Relaxed structures: amorphous Si57Ca18Al13Ge12 oxide

A learned potential made each cell by melting and quenching, and DFT then relaxed it at 0 K.

A cell of the glass, with its volume free (Al4Ca7Ge4O63Si21), relaxed in r2SCAN+rVV10:
99
Lattice="10.9976 0 0 0 10.9976 0 0 0 10.9976" pbc="T T T"
Si 0.537 5.248 0.007
Si 6.043 1.444 0.141
Si 9.542 3.084 0.099
O 3.911 3.9 0.092
O 10.243 6.288 0.126
Al 5.641 7.206 0.073
O 8.386 4.113 0.227
Si 10.16 7.909 0.239
O 0.665 8.484 0.296
O 0.906 0.757 0.371
O 0.021 3.778 0.398
O 4.058 7.833 0.435
O 5.981 5.553 0.635
Si 5.193 4.203 1.042
O 1.647 5.785 1.041
O 6.087 2.815 1.116
O 6.72 8.135 1.12
O 6.386 0.223 1.175
O 9.56 1.884 1.278
O 2.472 9.869 1.448
Si 10.859 0.965 1.592
Ca 8.182 5.644 1.665
O 9.355 8.107 1.662
Si 3.511 8.622 1.698
Ge 6.356 9.626 1.89
O 10.219 10.49 1.858
O 4.674 4.511 2.538
O 4.718 9.432 2.535
Si 9.309 9.421 2.642
Ge 1.707 6.326 2.669
Ca 7.703 1.688 2.814
O 2.867 7.615 2.817
O 0.725 1.501 2.862
O 7.783 9.932 2.918
O 8.474 3.923 3.115
Ca 3.183 0.207 3.314
O 0.195 6.84 3.358
O 5.201 1.192 3.533
O 2.22 4.941 3.6
Si 3.789 4.661 3.854
O 9.953 9.07 4.079
O 9.534 0.912 4.281
Si 0.115 1.219 4.388
O 3.94 3.237 4.637
Si 7.947 4.079 4.607
Si 10.912 7.849 4.613
O 6.79 2.844 4.697
Si 5.274 2.209 4.751
O 7.22 5.501 4.822
O 4.342 5.866 4.775
O 1.116 0.036 4.855
O 0.371 2.54 5.329
O 1.257 8.387 5.305
O 3.63 10.069 5.321
O 9.901 7.067 5.607
Al 5.782 5.652 5.739
O 9.074 3.863 5.763
O 6.596 10.287 5.828
Al 1.931 9.966 6.022
Ca 8.691 10.706 6.089
O 4.834 1.498 6.161
Ge 5.021 10.692 6.284
Si 10.222 2.957 6.44
Ca 3.181 7.171 6.36
O 5.456 4.149 6.586
Ca 3.261 3.16 6.999
O 5.605 6.884 6.957
O 2.159 5.313 7.097
O 9.734 1.608 7.182
Si 9.65 7.318 7.182
O 2.077 0.287 7.386
O 2.462 8.893 7.506
O 9.972 8.915 7.472
O 0.085 3.786 7.576
O 8.132 7.126 7.624
O 7.35 2.586 7.723
Si 6.255 3.704 7.946
O 10.719 6.393 7.934
Si 0.828 5.201 7.981
O 4.578 10.45 7.982
Si 6.67 6.686 8.195
Si 2.99 10.222 8.279
O 6.843 5.098 8.533
O 8.629 10.783 8.553
Al 8.356 1.568 8.749
O 4.963 3.215 8.81
Ca 0.63 1.523 8.852
Si 9.733 9.693 8.93
O 2.536 2.585 9.123
O 0.134 10.319 9.446
O 6.168 7.472 9.468
O 1.207 5.207 9.556
O 9.681 2.281 9.706
Si 3.88 2.743 9.934
O 2.767 10.23 9.868
O 9.298 8.565 10.037
O 7.171 1.468 10.068
O 4.495 1.394 10.634
Ge 1.383 10.068 10.907

A cell of the glass, with its volume free (Al6Ca6Ge4O63Si20), relaxed in r2SCAN+rVV10:
99
Lattice="11.0734 0 0 0 11.0734 0 0 0 11.0734" pbc="T T T"
Si 5.316 1.556 0.087
Al 6.822 3.556 0.102
Si 6.644 6.531 0.424
O 10.497 0.995 0.523
O 6.893 1.797 0.501
O 9.299 9.65 0.54
O 0.898 10.071 0.511
O 2.768 6.585 0.801
O 1.958 1.947 0.946
O 7.268 5.096 0.905
O 0.117 5.78 0.866
O 6.427 9.87 1.131
Si 10.553 10.511 1.141
O 4.328 0.87 1.151
Ca 2.789 9.103 1.317
O 5.891 7.297 1.645
Si 1.456 6.338 1.666
Si 3.016 1.315 2.035
Si 6.05 8.793 2.262
Ca 9.237 5.178 2.414
O 1.091 7.775 2.373
O 10.623 10.19 2.728
O 3.601 2.601 2.827
O 1.767 5.192 2.78
O 2.521 11.071 2.779
O 4.583 9.096 2.919
O 9.177 3.153 2.997
O 9.497 7.473 3.203
Al 10.885 8.532 3.286
O 7.193 8.839 3.394
O 0.515 1.984 3.639
O 4.947 4.902 3.634
O 7.367 6.235 3.751
Si 10.343 2.874 4.046
Si 8.125 7.677 4.037
Ge 3.952 3.547 4.203
Si 1.359 4.953 4.328
O 10.895 4.463 4.378
Ca 1.028 0.093 4.472
Si 5.934 5.866 4.489
Ge 4.505 8.871 4.693
O 5.218 7.283 4.85
O 0.336 8.857 4.923
O 2.47 3.988 4.998
O 1.512 6.346 5.094
O 2.906 8.894 5.34
O 5.197 10.347 5.276
O 4.777 2.631 5.401
O 9.835 2.346 5.541
O 8.359 8.008 5.561
O 6.417 5.062 5.788
Ge 1.514 7.906 5.768
O 9.648 10.037 6.611
Si 5.739 10.691 6.787
Si 8.428 8.96 6.897
O 7.087 9.868 6.93
O 0.972 0.201 6.988
Si 4.804 2.417 7.012
O 5.911 1.204 7.097
Si 10.251 2.616 7.068
O 0.727 2.877 7.378
Si 6.097 5.209 7.36
O 1.345 7.65 7.467
O 5.366 6.608 7.577
Si 10.574 10.869 7.618
O 3.405 1.947 7.651
O 9.376 3.809 7.675
O 5.292 3.814 7.754
O 4.566 10.149 7.789
O 9.816 1.246 7.942
Al 1.745 1.579 7.903
O 8.645 8.049 8.146
O 7.42 5.351 8.257
Si 8.645 4.559 8.878
Si 1.822 7.1 8.943
O 10.808 10.091 9.005
O 3.392 7.051 9.138
Al 5.078 7.361 9.093
O 1.39 5.574 9.363
Si 4.553 10.22 9.416
O 1.336 1.023 9.616
O 7.722 10.477 9.613
O 9.663 5.519 9.692
Ca 9.886 7.925 9.82
O 5.166 0.586 9.868
O 8.026 3.456 9.906
O 1.108 8.156 9.921
O 5.446 8.907 9.851
Al 1.292 9.996 9.867
Ca 8.689 1.269 10.05
O 3.062 10.002 9.995
O 5.585 6.179 10.337
Al 0.101 4.951 10.368
O 0.179 3.235 10.527
Ca 3.57 5.042 10.472
O 5.058 3.198 10.877
Ge 7.566 9.449 10.925
Si 0.762 1.809 10.967
O 7.772 7.627 10.993

A cell of the glass, with its volume free (Al4Ca7Ge5O65Si21), relaxed in r2SCAN+rVV10:
102
Lattice="11.5439 0 0 0 11.5439 0 0 0 11.5439" pbc="T T T"
Si 0.076 3.081 0.045
O 8.548 3.485 0.052
O 1.553 2.452 0.161
Si 3.144 2.56 0.314
O 10.392 9.255 0.395
O 0.387 0.113 0.501
O 5.407 8.143 0.49
O 2.754 10.34 0.538
O 3.828 1.16 0.766
Si 4.153 11.134 0.796
O 5.905 3.615 0.944
O 4.397 5.809 0.966
O 7.348 9.848 1.012
O 10.712 2.889 1.379
Si 9.258 3.681 1.515
Si 4.46 7.337 1.534
O 3.368 3.447 1.706
Si 4.727 4.413 1.663
O 3.047 7.937 1.848
O 9.419 5.222 1.925
Si 10.698 9.003 1.997
O 10.769 7.43 2.236
Ge 0.762 11.506 2.231
O 4.649 10.571 2.265
O 8.123 7.484 2.445
Al 7.893 9.191 2.495
O 0.564 9.727 2.464
O 8.409 2.957 2.701
Si 9.438 6.598 2.826
O 9.548 9.76 2.864
O 2.275 0.303 2.975
O 5.234 7.217 3.031
O 11.121 0.648 3.318
O 5 4.572 3.255
Ca 2.775 9.447 3.257
Ca 3.355 2.189 3.698
O 7.1 10.152 3.814
Ge 5.522 10.892 3.773
O 5.388 1.096 4.004
Si 5.197 5.987 4.068
Si 8.804 2.861 4.27
O 10.417 2.879 4.378
O 9.644 6.449 4.377
Si 11.29 1.563 4.662
O 8.076 1.514 4.871
Ca 9.2 10.84 4.946
O 1.272 2.124 5.004
O 6.528 5.858 4.953
O 4.471 10.165 4.99
O 3.938 6.05 5.094
O 8.405 4.11 5.202
Al 6.378 1.645 5.398
O 6.014 3.296 5.762
O 10.7 0.729 5.872
O 2.989 3.684 5.948
Si 6.999 4.566 5.857
Si 1.624 2.92 6.414
Si 3.523 5.21 6.427
Ca 9.14 6.713 6.386
O 9.982 9.188 6.542
O 5.949 0.499 6.622
Al 4.78 10.721 6.689
O 0.504 4.02 6.819
O 2.209 6.018 6.943
O 11.245 6.676 7.171
O 7.361 5.234 7.278
O 3.219 11.19 7.289
O 4.624 5.022 7.524
Si 0.751 5.524 7.468
Ca 0.434 8.824 7.537
O 1.733 1.844 7.615
O 7.898 8.446 7.796
O 5.533 9.636 7.804
Si 9.145 9.507 7.896
O 0.622 11.013 7.922
O 8.78 11.051 7.995
Si 1.995 0.27 8.098
Ca 10.458 1.068 8.079
Al 6.03 5.465 8.449
Si 6.437 8.57 8.59
Ca 6.97 0.625 8.735
O 8.634 2.336 8.72
O 5.82 7.138 8.78
O 0.869 5.332 9.072
O 10.104 9.064 9.18
O 9.809 4.979 9.557
O 2.26 0.318 9.742
O 6.422 4.466 9.794
Ge 9.207 3.35 9.966
O 6.9 9.217 10.023
Si 11.229 5.544 10.155
O 0.853 9.367 10.233
O 10.837 2.492 10.267
O 6.259 1.629 10.435
O 11.087 7.099 10.538
Si 10.923 8.685 10.538
O 3.924 3.247 10.646
Ge 5.759 3.2 10.75
Ge 1.525 10.834 10.949
O 5.213 10.662 11.245
O 0.164 4.699 11.44
Si 6.251 9.416 11.496

A cell of the glass, with its volume free (Al4Ca6Ge5O64Si21), relaxed in r2SCAN+rVV10:
100
Lattice="11.227 0 0 0 11.227 0 0 0 11.227" pbc="T T T"
O 6.559 5.793 0.141
O 3.859 5.22 0.181
O 8.161 7.91 0.235
Ca 8.023 0.952 0.321
Si 3.74 3.62 0.648
Si 9.532 8.718 0.566
O 2.19 3.383 0.768
O 11.046 4.9 0.863
Si 7.369 6.814 1.11
O 9.221 10.205 1.12
Ge 4.369 10.914 1.235
O 5.678 0.889 1.466
O 2.722 0.105 1.677
O 8.42 5.747 1.724
Ge 0.143 6.436 1.691
O 10.412 7.95 1.682
O 4.585 3.269 2.008
O 4.969 9.572 2.13
Ca 0.456 2.976 2.151
O 6.621 7.542 2.31
O 0.238 0.46 2.398
O 8.782 1.061 2.44
O 9.325 3.546 2.525
O 1.665 6.724 2.49
Si 5.512 2.096 2.612
Al 9.879 10.935 2.612
O 4.145 7.154 2.825
Si 1.68 0.03 2.975
Si 9.15 5.118 3.046
Si 5.327 8.223 2.985
O 6.938 2.647 3.08
Si 8.511 2.361 3.317
O 10.539 5.837 3.262
Si 2.794 6.71 3.611
O 1.707 9.865 3.718
O 2.26 1.231 3.902
O 4.847 1.348 3.882
O 3.01 5.207 4.199
O 9.622 10.288 4.151
O 8.14 4.96 4.283
O 0.328 2.99 4.381
O 5.519 4.481 4.519
O 5.62 8.532 4.54
O 9.041 2.286 4.839
Si 3.547 1.474 4.85
O 2.569 7.678 4.889
Al 1.227 8.804 5.023
Si 4.039 4.468 5.169
O 10.858 8.259 5.217
Si 6.91 4.82 5.333
Si 9.614 9.258 5.396
Si 10.525 2.655 5.493
O 3.435 2.985 5.466
O 8.214 8.542 5.568
Al 6.694 7.887 5.889
Ca 4.08 9.545 5.956
O 3.582 0.543 6.135
O 6.78 6.18 6.112
O 7.067 3.52 6.308
O 10.875 1.35 6.498
O 1.699 9.683 6.472
O 10.391 3.854 6.636
O 4.224 5.115 6.648
O 9.868 10.133 6.796
O 8.295 0.981 7.233
O 5.723 8.412 7.23
Si 9.826 0.386 7.351
Ca 2.147 1.9 7.508
Ge 7.571 2.516 7.607
Si 1.965 9.535 8.027
Si 10.283 3.888 8.248
Si 3.994 4.893 8.213
O 3.507 9.147 8.202
O 6.127 2.173 8.573
O 8.747 3.367 8.618
O 2.83 3.878 8.557
Al 4.749 8.044 8.59
O 1.919 11.037 8.743
O 1.074 8.43 8.796
O 10.247 0.435 8.948
O 0.166 2.739 8.862
O 3.885 6.401 8.855
O 5.428 4.591 9.203
O 10.525 5.119 9.2
Si 10.922 1.558 9.942
Si 5.84 3.063 9.921
O 5.314 7.835 10.246
Ca 1.321 4.878 10.325
Si 0.685 8.366 10.373
O 10.346 8.798 10.404
Ge 5.055 6.124 10.489
Ge 2.176 11.023 10.547
O 4.454 2.714 10.686
O 3.958 10.946 10.74
O 1.043 1.115 10.761
O 7.091 2.983 10.898
O 9.895 2.126 11.026
Ca 9.04 4.323 11.005
O 0.968 6.98 11.12
O 1.561 9.52 11.15

A cell of the glass, with its volume free (Al6Ca7Ge4O66Si21), relaxed in r2SCAN+rVV10:
104
Lattice="11.3915 0 0 0 11.3915 0 0 0 11.3915" pbc="T T T"
O 3.263 4.256 0.244
Ge 3.963 5.788 0.158
O 7.68 7.032 0.328
O 3.221 10.228 0.258
O 9.925 8.396 0.527
Al 0.339 5.46 0.676
O 9.906 5.724 0.836
O 9.556 2.644 0.939
Si 11.188 2.429 1.093
O 7.31 4.607 1.142
Si 9.082 7.176 1.187
O 0.487 3.837 1.265
O 1.292 6.77 1.335
Al 8.99 4.217 1.458
O 4.48 6.431 1.73
Si 2.53 10.397 1.698
O 0.958 9.955 1.759
Ca 9.25 0.228 2.064
O 2.568 0.591 2.128
O 11.215 1.48 2.509
O 8.791 7.351 2.737
Si 1.173 6.739 2.935
O 3.278 9.542 2.866
O 0.112 5.553 3.137
O 4.225 2.272 3.189
O 9.088 4.496 3.158
Si 0.318 9.668 3.241
Ca 7.051 6.052 3.342
Si 4.148 6.207 3.3
O 10.193 10.126 3.427
Si 3.012 1.254 3.533
O 2.577 6.322 3.639
O 0.46 8.058 3.575
O 4.881 4.74 3.704
O 9.024 1.665 3.984
Si 10.359 4.905 4.076
O 5.058 7.251 4.103
Si 4.999 3.205 4.231
Ge 10.862 1.892 4.253
O 1.863 2.118 4.325
O 6.515 2.656 4.384
Si 2.917 10.008 4.429
O 1.297 10.351 4.361
O 3.58 0.112 4.555
O 11.087 3.557 4.664
Ca 9.682 8.075 5.009
Si 7.944 2.249 5.122
O 10.101 5.925 5.249
O 7.172 6.092 5.481
O 3.311 8.929 5.486
O 8.481 3.697 5.646
O 4.189 3.076 5.698
Al 2.306 3.003 5.801
Al 4.603 7.79 5.753
O 10.954 1.116 5.856
O 1.951 4.684 6.144
O 7.906 1.321 6.41
Si 7.616 4.89 6.365
O 4.037 6.35 6.546
O 8.399 9.105 6.519
O 5.775 8.637 6.647
Ca 11.17 5.398 7.092
O 10.964 7.882 7.119
O 1.674 2.13 7.177
O 6.495 4.035 7.222
Si 2.962 5.419 7.216
Si 0.081 1.867 7.3
Ca 9.205 11.063 7.268
Al 4.933 3.3 7.376
Si 7.108 8.848 7.444
O 8.73 5.27 7.534
O 10.663 3.207 7.673
O 5.007 1.765 8.141
O 3.648 4.226 8.124
Ca 8.449 2.786 8.249
O 1.889 6.162 8.194
O 11.041 0.767 8.418
O 7.033 10.202 8.397
O 7.3 7.613 8.555
Si 10.862 8.097 8.675
Ge 8.395 6.338 8.874
O 3.96 10.653 9.051
O 10.037 9.463 9.158
Si 4.67 0.742 9.298
O 8.441 0.787 9.261
O 9.988 6.839 9.338
O 0.821 8.007 9.592
Si 1.709 6.662 9.747
Si 7.316 11.132 9.7
O 1.329 10.798 9.939
O 7.896 5.068 9.995
Al 11.357 0.429 10.126
Ca 2.193 3.234 10.126
O 5.979 0.491 10.22
Si 2.855 10.946 10.238
O 3.375 1.196 10.271
O 0.88 5.407 10.391
O 3.112 6.934 10.495
O 5.529 5.736 10.746
Ge 9.504 9.676 10.834
O 7.813 10.144 10.944
O 0.439 1.815 11.119
Si 7.01 5.596 11.281
O 10.275 11.137 11.367

A cell of the glass, with its volume free (Al4Ca7Ge4O63Si21), relaxed in r2SCAN+rVV10:
99
Lattice="11.2048 0 0 0 11.2048 0 0 0 11.2048" pbc="T T T"
Ge 0.354 3.268 0.296
Si 0.817 6.24 0.351
O 1.302 10.689 0.469
Si 2.941 10.762 0.46
O 8.678 8.725 0.587
O 2.156 7.063 0.767
Si 11.173 0.264 0.967
O 1.155 4.733 0.969
O 10.817 7.088 1.004
O 3.501 9.274 0.978
O 0.173 1.857 1.287
O 7.544 4.022 1.307
Ca 3.828 5.05 1.413
Si 9.356 7.657 1.544
O 3.366 0.536 1.659
O 8.428 6.388 1.772
Si 8.564 4.846 2.307
O 10.042 4.311 2.424
O 10.837 10.768 2.394
O 5.684 0.668 2.864
Ca 2.232 8.248 2.924
O 9.646 8.48 2.929
O 8.248 10.899 2.854
Si 4.073 0.535 3.095
O 2.543 5.863 3.135
Si 9.62 10.085 3.196
O 5.138 5.162 3.459
Ca 0.621 4.736 3.658
Si 6.856 11.077 3.67
O 3.337 1.78 3.798
O 7.832 4.896 3.773
O 6.342 9.547 3.906
O 3.85 10.321 3.934
O 4.26 7.785 4.091
Al 3.815 6.076 4.26
Si 6.376 4.677 4.386
Si 4.894 9.184 4.548
O 6.202 3.115 4.765
O 1.286 7.89 4.799
O 9.908 10.259 4.755
O 1.223 3.059 5.006
O 7.028 0.652 5.077
Si 2.456 2.057 5.152
O 1.915 0.58 5.637
O 10.838 5.59 5.581
Si 6.948 2.122 5.798
O 6.295 5.54 5.814
O 3.657 5.496 5.892
Ge 0.387 7.079 5.982
O 5.157 9.23 6.141
O 3.609 2.55 6.189
Si 10.061 9.96 6.296
O 8.371 2.541 6.372
Ca 10.573 3.464 6.661
O 10.529 8.433 6.679
Si 4.943 5.586 6.82
O 8.623 10.256 7.035
O 10.981 11.079 6.98
Si 1.359 0.248 7.113
O 5.995 1.982 7.174
Si 4.357 1.868 7.46
O 4.04 0.336 7.632
O 1.296 6.796 7.55
O 5.007 7.044 7.555
Si 5.53 8.558 7.559
O 7.176 8.291 7.815
Ca 7.632 5.865 7.889
O 1.93 10.169 7.884
O 1.366 1.626 7.974
O 5.367 4.703 8.083
O 1.348 4.165 8.233
O 9.466 4.845 8.334
Ca 8.03 1.334 8.377
Si 8.214 9.418 8.363
O 9.991 2.312 8.697
O 3.668 2.694 8.722
Si 1.704 5.701 8.69
Ca 0.562 8.62 8.823
O 4.999 9.358 8.792
Al 3.501 10.289 8.79
Si 2.058 2.786 8.859
O 9.507 8.892 9.209
O 3.174 5.688 9.29
Si 9.431 3.633 9.382
O 7.699 10.495 9.487
O 2.642 8.668 9.65
Al 4.925 5.486 9.708
O 7.857 3.212 9.838
O 0.699 6.235 9.93
O 6.833 5.771 9.968
O 3.467 0.022 10.264
O 1.64 2.744 10.422
Al 8.961 9.924 10.637
O 10.18 4.023 10.784
Ge 6.904 4.285 10.916
O 5.146 4.121 10.951
Ge 3.417 7.935 10.982
O 4.667 6.761 11.08
O 10.012 11.196 11.097
